Relaxed structures from a DFT study of the reaction N2(g) → N2* (addition to dangling bonds; one N atom bonds to each site) at an atom of a step's edge and a top atom bonded to it (bare C and bare Si) on otherwise H-covered 4H-SiC(0001) with bilayer steps

They can include metastable forms and reference structures, such as a clean host or a free molecule. Learned potentials proposed many of the starting structures, and made any amorphous part.

A slab (C80H62N2Si80), relaxed in r2SCAN+rVV10 with the first 96 atoms held:
224
Lattice="12.2996 0 0 0 21.3035 0 0 0 22.5" pbc="T T F"
H 0 1.775 6
H 3.075 1.775 6
H 6.15 1.775 6
H 9.225 1.775 6
H 1.537 4.438 6
H 4.612 4.438 6
H 7.687 4.438 6
H 10.762 4.438 6
H 0 7.101 6
H 3.075 7.101 6
H 6.15 7.101 6
H 9.225 7.101 6
H 1.537 9.764 6
H 4.612 9.764 6
H 7.687 9.764 6
H 10.762 9.764 6
H 0 12.427 6
H 3.075 12.427 6
H 6.15 12.427 6
H 9.225 12.427 6
H 1.537 15.09 6
H 4.612 15.09 6
H 7.687 15.09 6
H 10.762 15.09 6
H 0 17.753 6
H 3.075 17.753 6
H 6.15 17.753 6
H 9.225 17.753 6
H 1.537 20.416 6
H 4.612 20.416 6
H 7.687 20.416 6
H 10.762 20.416 6
C 0 1.775 7.08
C 3.075 1.775 7.08
C 6.15 1.775 7.08
C 9.225 1.775 7.08
C 1.537 4.438 7.08
C 4.612 4.438 7.08
C 7.687 4.438 7.08
C 10.762 4.438 7.08
C 0 7.101 7.08
C 3.075 7.101 7.08
C 6.15 7.101 7.08
C 9.225 7.101 7.08
C 1.537 9.764 7.08
C 4.612 9.764 7.08
C 7.687 9.764 7.08
C 10.762 9.764 7.08
C 0 12.427 7.08
C 3.075 12.427 7.08
C 6.15 12.427 7.08
C 9.225 12.427 7.08
C 1.537 15.09 7.08
C 4.612 15.09 7.08
C 7.687 15.09 7.08
C 10.762 15.09 7.08
C 0 17.753 7.08
C 3.075 17.753 7.08
C 6.15 17.753 7.08
C 9.225 17.753 7.08
C 1.537 20.416 7.08
C 4.612 20.416 7.08
C 7.687 20.416 7.08
C 10.762 20.416 7.08
Si 0 0 7.707
Si 3.075 0 7.707
Si 6.15 0 7.707
Si 9.225 0 7.707
Si 1.537 2.663 7.707
Si 4.612 2.663 7.707
Si 7.687 2.663 7.707
Si 10.762 2.663 7.707
Si 0 5.326 7.707
Si 3.075 5.326 7.707
Si 6.15 5.326 7.707
Si 9.225 5.326 7.707
Si 1.537 7.989 7.707
Si 4.612 7.989 7.707
Si 7.687 7.989 7.707
Si 10.762 7.989 7.707
Si 0 10.652 7.707
Si 3.075 10.652 7.707
Si 6.15 10.652 7.707
Si 9.225 10.652 7.707
Si 1.537 13.315 7.707
Si 4.612 13.315 7.707
Si 7.687 13.315 7.707
Si 10.762 13.315 7.707
Si 0 15.978 7.707
Si 3.075 15.978 7.707
Si 6.15 15.978 7.707
Si 9.225 15.978 7.707
Si 1.537 18.641 7.707
Si 4.612 18.641 7.707
Si 7.687 18.641 7.707
Si 10.762 18.641 7.707
C 0 0.006 9.546
C 3.075 0.007 9.546
C 6.15 0.007 9.547
C 9.225 0.007 9.547
C 1.537 2.649 9.578
C 10.762 2.65 9.579
C 4.613 2.65 9.579
C 7.687 2.651 9.58
C 0 5.297 9.601
C 3.074 5.297 9.601
C 6.15 5.296 9.606
C 9.225 5.298 9.602
C 1.537 7.969 9.602
C 4.609 7.973 9.59
C 7.687 7.968 9.604
C 10.762 7.969 9.604
C 0 10.644 9.609
C 3.073 10.647 9.608
C 6.153 10.647 9.608
C 9.23 10.646 9.61
C 1.537 13.322 9.593
C 4.613 13.319 9.598
C 7.688 13.322 9.593
C 10.763 13.321 9.595
C 0 15.996 9.6
C 3.075 15.995 9.6
C 6.15 15.995 9.6
C 9.225 15.996 9.6
C 1.538 18.677 9.65
C 4.613 18.677 9.65
C 7.687 18.678 9.65
C 10.762 18.677 9.65
Si 0 1.756 10.172
Si 3.074 1.757 10.172
Si 6.15 1.757 10.173
Si 9.225 1.756 10.172
Si 1.538 4.401 10.23
Si 4.608 4.401 10.231
Si 7.69 4.4 10.232
Si 10.764 4.401 10.23
Si 0.004 7.068 10.233
Si 3.077 7.07 10.234
Si 6.139 7.068 10.213
Si 9.228 7.066 10.231
Si 1.542 9.747 10.246
Si 10.767 9.745 10.244
Si 7.69 9.752 10.218
Si 0.003 12.43 10.205
Si 3.075 12.427 10.22
Si 6.15 12.429 10.217
Si 9.224 12.434 10.205
Si 1.538 15.099 10.213
Si 4.613 15.098 10.215
Si 7.687 15.1 10.213
Si 10.763 15.101 10.213
Si 0 17.771 10.244
Si 3.075 17.77 10.244
Si 6.15 17.771 10.244
Si 9.225 17.772 10.244
Si 4.608 9.765 10.288
Si 1.538 20.496 10.257
Si 4.613 20.496 10.257
Si 7.687 20.496 10.257
Si 10.762 20.496 10.256
H 3.058 12.477 11.706
H 6.172 12.475 11.705
H 9.223 12.461 11.698
H 12.298 12.464 11.698
H 1.536 15.094 11.703
H 4.613 15.099 11.705
H 7.689 15.093 11.703
H 10.762 15.094 11.704
H 0 17.737 11.736
H 3.075 17.737 11.736
H 6.15 17.737 11.736
H 9.225 17.737 11.736
C -0.001 1.587 12.048
C 3.075 1.589 12.048
C 6.15 1.59 12.049
C 9.225 1.587 12.048
C 1.535 4.292 12.118
C 4.613 4.297 12.12
C 7.69 4.294 12.122
C 10.763 4.294 12.118
C 0 6.994 12.121
C 3.065 6.992 12.12
C 6.159 6.991 12.144
C 9.228 6.993 12.122
C 1.542 9.638 12.119
C 7.687 9.636 12.12
C 10.762 9.636 12.124
C 4.604 9.654 12.117
Si 1.538 0.519 12.346
Si 4.612 0.52 12.347
Si 7.687 0.52 12.347
Si 10.763 0.517 12.346
Si 6.086 8.809 12.473
H 1.55 10.654 12.537
H 7.645 10.659 12.516
H 10.763 10.652 12.544
Si 0.001 3.362 12.719
Si 3.072 3.364 12.719
Si 6.149 3.364 12.721
Si 9.228 3.361 12.721
Si 1.539 6.087 12.732
Si 4.593 6.09 12.729
Si 7.701 6.082 12.737
Si 10.769 6.086 12.734
Si 3.114 8.803 12.729
Si 9.229 8.765 12.745
Si 0.012 8.772 12.751
H 1.538 21.204 13.699
H 4.613 21.206 13.7
H 7.687 21.205 13.7
H 10.761 21.203 13.699
H 9.228 3.35 14.211
H 12.298 3.349 14.21
H 3.075 3.352 14.21
H 6.15 3.354 14.212
H 1.533 6.089 14.225
H 4.611 6.099 14.224
H 7.7 6.096 14.231
H 10.76 6.096 14.226
H -0.001 8.771 14.242
H 3.088 8.76 14.225
H 9.204 8.774 14.239
N 6.108 8.853 14.648
N 5.915 9.044 15.708

A slab (C80H62N2Si80), relaxed in r2SCAN+rVV10 with the first 96 atoms held:
224
Lattice="12.2996 0 0 0 21.3035 0 0 0 22.5" pbc="T T F"
H 0 1.775 6
H 3.075 1.775 6
H 6.15 1.775 6
H 9.225 1.775 6
H 1.537 4.438 6
H 4.612 4.438 6
H 7.687 4.438 6
H 10.762 4.438 6
H 0 7.101 6
H 3.075 7.101 6
H 6.15 7.101 6
H 9.225 7.101 6
H 1.537 9.764 6
H 4.612 9.764 6
H 7.687 9.764 6
H 10.762 9.764 6
H 0 12.427 6
H 3.075 12.427 6
H 6.15 12.427 6
H 9.225 12.427 6
H 1.537 15.09 6
H 4.612 15.09 6
H 7.687 15.09 6
H 10.762 15.09 6
H 0 17.753 6
H 3.075 17.753 6
H 6.15 17.753 6
H 9.225 17.753 6
H 1.537 20.416 6
H 4.612 20.416 6
H 7.687 20.416 6
H 10.762 20.416 6
C 0 1.775 7.08
C 3.075 1.775 7.08
C 6.15 1.775 7.08
C 9.225 1.775 7.08
C 1.537 4.438 7.08
C 4.612 4.438 7.08
C 7.687 4.438 7.08
C 10.762 4.438 7.08
C 0 7.101 7.08
C 3.075 7.101 7.08
C 6.15 7.101 7.08
C 9.225 7.101 7.08
C 1.537 9.764 7.08
C 4.612 9.764 7.08
C 7.687 9.764 7.08
C 10.762 9.764 7.08
C 0 12.427 7.08
C 3.075 12.427 7.08
C 6.15 12.427 7.08
C 9.225 12.427 7.08
C 1.537 15.09 7.08
C 4.612 15.09 7.08
C 7.687 15.09 7.08
C 10.762 15.09 7.08
C 0 17.753 7.08
C 3.075 17.753 7.08
C 6.15 17.753 7.08
C 9.225 17.753 7.08
C 1.537 20.416 7.08
C 4.612 20.416 7.08
C 7.687 20.416 7.08
C 10.762 20.416 7.08
Si 0 0 7.707
Si 3.075 0 7.707
Si 6.15 0 7.707
Si 9.225 0 7.707
Si 1.537 2.663 7.707
Si 4.612 2.663 7.707
Si 7.687 2.663 7.707
Si 10.762 2.663 7.707
Si 0 5.326 7.707
Si 3.075 5.326 7.707
Si 6.15 5.326 7.707
Si 9.225 5.326 7.707
Si 1.537 7.989 7.707
Si 4.612 7.989 7.707
Si 7.687 7.989 7.707
Si 10.762 7.989 7.707
Si 0 10.652 7.707
Si 3.075 10.652 7.707
Si 6.15 10.652 7.707
Si 9.225 10.652 7.707
Si 1.537 13.315 7.707
Si 4.612 13.315 7.707
Si 7.687 13.315 7.707
Si 10.762 13.315 7.707
Si 0 15.978 7.707
Si 3.075 15.978 7.707
Si 6.15 15.978 7.707
Si 9.225 15.978 7.707
Si 1.537 18.641 7.707
Si 4.612 18.641 7.707
Si 7.687 18.641 7.707
Si 10.762 18.641 7.707
C 0 0.006 9.546
C 3.075 0.007 9.547
C 6.15 0.007 9.547
C 9.225 0.007 9.546
C 1.537 2.649 9.578
C 10.762 2.65 9.579
C 4.613 2.65 9.579
C 7.687 2.651 9.58
C 0 5.297 9.601
C 3.074 5.297 9.601
C 6.15 5.295 9.606
C 9.225 5.298 9.602
C 1.537 7.969 9.602
C 4.609 7.973 9.59
C 7.687 7.968 9.604
C 10.762 7.969 9.604
C 0 10.645 9.609
C 3.073 10.647 9.608
C 6.153 10.647 9.608
C 9.23 10.646 9.61
C 1.537 13.322 9.593
C 4.613 13.319 9.598
C 7.688 13.322 9.593
C 10.763 13.321 9.595
C 0 15.996 9.6
C 3.075 15.995 9.6
C 6.15 15.995 9.6
C 9.225 15.996 9.6
C 1.538 18.677 9.65
C 4.613 18.677 9.65
C 7.687 18.678 9.65
C 10.762 18.677 9.649
Si 0 1.756 10.172
Si 3.074 1.757 10.172
Si 6.15 1.757 10.173
Si 9.225 1.756 10.172
Si 1.538 4.401 10.23
Si 4.608 4.401 10.231
Si 7.69 4.4 10.232
Si 10.764 4.401 10.23
Si 0.004 7.068 10.233
Si 3.077 7.071 10.234
Si 6.139 7.068 10.213
Si 9.228 7.066 10.231
Si 1.542 9.747 10.246
Si 10.767 9.745 10.244
Si 7.69 9.752 10.218
Si 0.003 12.43 10.205
Si 3.075 12.427 10.22
Si 6.15 12.429 10.218
Si 9.224 12.434 10.205
Si 1.538 15.099 10.213
Si 4.613 15.098 10.215
Si 7.687 15.1 10.212
Si 10.763 15.101 10.213
Si 0 17.771 10.244
Si 3.075 17.77 10.245
Si 6.15 17.77 10.245
Si 9.225 17.772 10.244
Si 4.608 9.765 10.288
Si 1.538 20.496 10.257
Si 4.613 20.496 10.257
Si 7.687 20.496 10.257
Si 10.762 20.496 10.256
H 3.058 12.477 11.706
H 6.172 12.476 11.705
H 9.223 12.461 11.698
H 12.298 12.464 11.698
H 1.536 15.094 11.703
H 4.613 15.099 11.705
H 7.689 15.093 11.703
H 10.762 15.094 11.704
H 0 17.737 11.736
H 3.075 17.737 11.736
H 6.15 17.737 11.736
H 9.225 17.737 11.736
C -0.001 1.587 12.048
C 3.075 1.589 12.048
C 6.15 1.59 12.049
C 9.225 1.588 12.048
C 1.535 4.292 12.118
C 4.613 4.297 12.12
C 7.69 4.294 12.122
C 10.763 4.294 12.118
C 0 6.994 12.121
C 3.066 6.992 12.12
C 6.159 6.991 12.143
C 9.227 6.993 12.122
C 1.542 9.638 12.119
C 7.687 9.636 12.121
C 10.762 9.636 12.124
C 4.604 9.655 12.117
Si 1.538 0.519 12.346
Si 4.612 0.52 12.347
Si 7.687 0.52 12.347
Si 10.763 0.518 12.346
Si 6.085 8.809 12.469
H 1.549 10.655 12.537
H 7.644 10.659 12.517
H 10.764 10.652 12.544
Si 0.001 3.362 12.719
Si 3.072 3.364 12.719
Si 6.149 3.364 12.721
Si 9.228 3.361 12.72
Si 1.539 6.088 12.732
Si 4.593 6.09 12.729
Si 7.701 6.082 12.736
Si 10.769 6.086 12.734
Si 3.114 8.804 12.73
Si 9.23 8.765 12.746
Si 0.012 8.772 12.751
H 1.538 21.204 13.699
H 4.613 21.205 13.699
H 7.687 21.205 13.699
H 10.761 21.202 13.698
H 12.298 3.349 14.21
H 3.075 3.352 14.21
H 6.15 3.354 14.212
H 9.227 3.35 14.211
H 1.533 6.089 14.225
H 4.612 6.099 14.224
H 7.699 6.096 14.231
H 10.76 6.096 14.226
H -0.001 8.771 14.242
H 3.087 8.759 14.226
H 9.206 8.774 14.24
N 6.123 8.827 14.682
N 5.986 9 15.752
